Relaxed structures from a DFT study of interstitial C at the asymmetric 33.6° grain boundary (-2 -13 5)/(-3 -3 2) (Σ33) in bcc Mo

They can include metastable forms and reference structures, such as a clean host or a free molecule. Learned potentials proposed many of the starting structures, and made any amorphous part.

The boundary with its guests taken out again (Mo280), relaxed in r2SCAN:
280
Lattice="10.4499 0 0.0087 0 13.3676 0.0066 4.3886 5.5072 31.8276" pbc="T T T"
Mo 2.848 9.286 0.103
Mo 8.073 9.286 0.103
Mo 3.328 1.112 0.344
Mo 8.553 1.112 0.344
Mo 3.799 6.313 0.564
Mo 9.024 6.313 0.564
Mo 4.272 11.513 0.778
Mo 9.497 11.513 0.778
Mo 4.753 3.34 1.018
Mo 9.978 3.34 1.018
Mo 5.226 8.54 1.22
Mo 10.451 8.54 1.22
Mo 0.476 0.372 1.459
Mo 5.701 0.372 1.459
Mo 0.954 5.565 1.682
Mo 6.179 5.565 1.682
Mo 1.421 10.772 1.907
Mo 6.646 10.772 1.907
Mo 1.902 2.6 2.141
Mo 7.127 2.6 2.141
Mo 2.376 7.794 2.339
Mo 7.601 7.794 2.339
Mo 2.852 13 2.58
Mo 8.077 13 2.58
Mo 3.334 4.821 2.802
Mo 8.559 4.821 2.802
Mo 3.79 10.027 3.008
Mo 9.015 10.027 3.009
Mo 4.277 1.86 3.273
Mo 9.502 1.86 3.273
Mo 4.747 7.048 3.464
Mo 9.972 7.048 3.464
Mo 5.215 12.251 3.689
Mo 10.44 12.251 3.689
Mo 5.718 4.08 3.944
Mo 10.943 4.08 3.944
Mo 0.941 9.275 4.119
Mo 6.166 9.275 4.119
Mo 1.424 1.115 4.364
Mo 6.648 1.115 4.363
Mo 1.894 6.287 4.573
Mo 7.119 6.287 4.573
Mo 2.359 11.512 4.833
Mo 7.584 11.512 4.833
Mo 2.87 3.359 5.061
Mo 8.095 3.359 5.061
Mo 3.319 8.537 5.231
Mo 8.544 8.537 5.231
Mo 3.803 13.738 5.499
Mo 9.028 13.738 5.499
Mo 4.279 5.535 5.692
Mo 9.504 5.535 5.692
Mo 4.688 10.736 5.894
Mo 9.913 10.736 5.894
Mo 5.233 2.632 6.209
Mo 10.458 2.633 6.209
Mo 5.689 7.811 6.35
Mo 10.914 7.811 6.35
Mo 0.927 12.993 6.559
Mo 6.152 12.993 6.558
Mo 1.475 4.794 6.897
Mo 6.699 4.794 6.897
Mo 1.867 9.953 7.014
Mo 7.092 9.954 7.014
Mo 2.402 1.959 7.219
Mo 7.626 1.959 7.219
Mo 2.847 7.073 7.363
Mo 8.071 7.073 7.363
Mo 3.205 12.385 7.78
Mo 8.43 12.385 7.78
Mo 3.85 4.051 8.185
Mo 9.075 4.052 8.185
Mo 4.189 9.102 8.248
Mo 9.413 9.102 8.248
Mo 5.279 6.3 8.428
Mo 10.504 6.3 8.427
Mo 5.053 14.413 8.381
Mo 10.276 14.412 8.381
Mo 5.454 11.388 8.586
Mo 10.679 11.387 8.586
Mo 2.583 6.033 9.637
Mo 7.808 6.033 9.637
Mo 2.709 10.653 9.715
Mo 7.934 10.653 9.715
Mo 2.646 15.012 9.686
Mo 7.871 15.013 9.687
Mo 6.407 3.806 9.971
Mo 11.632 3.806 9.971
Mo 6.542 8.409 9.974
Mo 11.767 8.408 9.975
Mo 6.599 12.862 10.337
Mo 11.823 12.861 10.336
Mo 5.007 6.072 10.928
Mo 10.232 6.072 10.928
Mo 5.063 15.06 10.939
Mo 10.288 15.06 10.939
Mo 5.09 10.515 10.987
Mo 10.314 10.514 10.987
Mo 3.595 3.854 11.496
Mo 8.82 3.855 11.497
Mo 3.639 8.303 11.467
Mo 8.863 8.303 11.467
Mo 3.712 12.806 11.525
Mo 8.937 12.807 11.525
Mo 2.164 6.103 12.203
Mo 7.389 6.103 12.203
Mo 2.23 10.551 12.282
Mo 7.455 10.551 12.282
Mo 2.207 15.045 12.261
Mo 7.432 15.046 12.261
Mo 6.012 8.312 12.846
Mo 11.237 8.312 12.846
Mo 6 3.885 12.863
Mo 11.225 3.885 12.863
Mo 6.031 12.797 12.926
Mo 11.256 12.797 12.925
Mo 4.558 6.094 13.544
Mo 9.783 6.094 13.544
Mo 4.59 10.548 13.585
Mo 9.815 10.548 13.585
Mo 4.576 15.031 13.572
Mo 9.801 15.031 13.572
Mo 3.153 3.885 14.214
Mo 8.378 3.885 14.214
Mo 3.16 8.317 14.203
Mo 8.385 8.317 14.203
Mo 3.18 12.797 14.238
Mo 8.405 12.797 14.238
Mo 6.943 6.102 14.884
Mo 12.168 6.102 14.884
Mo 6.964 10.551 14.909
Mo 12.189 10.551 14.909
Mo 6.958 15.02 14.917
Mo 12.183 15.02 14.917
Mo 5.534 3.873 15.563
Mo 10.759 3.873 15.563
Mo 5.531 8.326 15.56
Mo 10.756 8.326 15.561
Mo 5.551 12.787 15.588
Mo 10.775 12.787 15.588
Mo 4.09 6.103 16.233
Mo 9.314 6.103 16.233
Mo 4.109 10.564 16.261
Mo 9.334 10.564 16.261
Mo 4.106 15.018 16.259
Mo 9.331 15.018 16.259
Mo 2.682 3.87 16.904
Mo 7.907 3.87 16.904
Mo 2.676 8.34 16.912
Mo 7.901 8.34 16.912
Mo 2.697 12.788 16.937
Mo 7.922 12.788 16.937
Mo 6.46 6.093 17.583
Mo 11.685 6.093 17.583
Mo 6.48 10.573 17.618
Mo 11.705 10.573 17.618
Mo 6.487 15.005 17.607
Mo 11.712 15.005 17.607
Mo 5.064 3.859 18.25
Mo 10.289 3.86 18.25
Mo 5.05 8.342 18.236
Mo 10.275 8.342 18.236
Mo 5.082 12.797 18.277
Mo 10.307 12.797 18.277
Mo 3.609 6.094 18.896
Mo 8.834 6.094 18.896
Mo 3.628 10.579 18.975
Mo 8.853 10.579 18.975
Mo 3.64 15.005 18.958
Mo 8.865 15.005 18.958
Mo 7.41 8.339 19.539
Mo 12.635 8.339 19.539
Mo 7.433 3.845 19.56
Mo 12.658 3.845 19.56
Mo 7.476 12.788 19.618
Mo 12.701 12.788 19.618
Mo 5.928 6.084 20.296
Mo 11.153 6.084 20.296
Mo 6.045 15.036 20.325
Mo 11.27 15.036 20.325
Mo 6.002 10.587 20.354
Mo 11.226 10.587 20.354
Mo 4.551 8.376 20.834
Mo 9.775 8.376 20.834
Mo 4.577 3.831 20.882
Mo 9.802 3.83 20.882
Mo 4.633 12.819 20.893
Mo 9.858 12.819 20.893
Mo 3.041 6.029 21.485
Mo 8.266 6.029 21.485
Mo 3.098 10.482 21.847
Mo 8.323 10.482 21.847
Mo 3.233 15.084 21.851
Mo 8.458 15.084 21.851
Mo 6.994 3.878 22.135
Mo 12.219 3.878 22.135
Mo 6.931 8.237 22.106
Mo 12.156 8.238 22.107
Mo 7.057 12.857 22.184
Mo 12.282 12.857 22.184
Mo 4.186 7.504 23.236
Mo 9.411 7.503 23.236
Mo 4.589 4.478 23.441
Mo 9.812 4.478 23.441
Mo 4.361 12.59 23.394
Mo 9.586 12.59 23.394
Mo 5.452 9.789 23.573
Mo 10.676 9.788 23.573
Mo 5.79 14.839 23.636
Mo 11.015 14.84 23.636
Mo 6.435 6.505 24.041
Mo 11.66 6.506 24.041
Mo 6.794 11.818 24.458
Mo 12.018 11.818 24.458
Mo 7.239 16.932 24.602
Mo 12.463 16.932 24.602
Mo 7.773 8.937 24.807
Mo 12.997 8.937 24.807
Mo 8.166 14.097 24.924
Mo 13.39 14.097 24.924
Mo 3.488 5.897 25.254
Mo 8.712 5.897 25.263
Mo 3.951 11.079 25.471
Mo 9.176 11.079 25.471
Mo 4.407 16.258 25.612
Mo 9.632 16.258 25.613
Mo 4.952 8.154 25.927
Mo 10.177 8.154 25.927
Mo 5.361 13.355 26.129
Mo 10.586 13.355 26.129
Mo 5.837 5.152 26.322
Mo 11.062 5.152 26.322
Mo 6.321 10.354 26.59
Mo 11.546 10.354 26.59
Mo 6.77 15.532 26.761
Mo 11.995 15.532 26.761
Mo 7.281 7.378 26.988
Mo 12.506 7.378 26.988
Mo 7.746 12.603 27.248
Mo 12.971 12.603 27.248
Mo 8.216 17.775 27.458
Mo 13.441 17.775 27.458
Mo 8.699 9.616 27.702
Mo 13.924 9.616 27.702
Mo 3.922 14.81 27.877
Mo 9.147 14.81 27.877
Mo 4.425 6.639 28.133
Mo 9.65 6.639 28.133
Mo 4.893 11.843 28.357
Mo 10.118 11.843 28.357
Mo 5.363 17.03 28.548
Mo 10.588 17.03 28.548
Mo 5.85 8.863 28.813
Mo 11.075 8.863 28.813
Mo 6.306 14.07 29.019
Mo 11.531 14.07 29.019
Mo 6.788 5.891 29.241
Mo 12.013 5.891 29.241
Mo 7.264 11.096 29.482
Mo 12.489 11.096 29.482
Mo 7.738 16.291 29.68
Mo 12.963 16.291 29.68
Mo 8.219 8.118 29.914
Mo 13.444 8.118 29.914
Mo 8.686 13.325 30.139
Mo 13.911 13.325 30.139
Mo 9.164 18.518 30.362
Mo 14.389 18.519 30.362
Mo 4.414 10.35 30.601
Mo 9.639 10.35 30.601
Mo 4.887 15.551 30.804
Mo 10.112 15.551 30.804
Mo 5.368 7.378 31.043
Mo 10.593 7.378 31.043
Mo 5.841 12.577 31.257
Mo 11.066 12.577 31.257
Mo 6.312 17.778 31.477
Mo 11.537 17.778 31.477
Mo 6.792 9.605 31.719
Mo 12.017 9.605 31.719
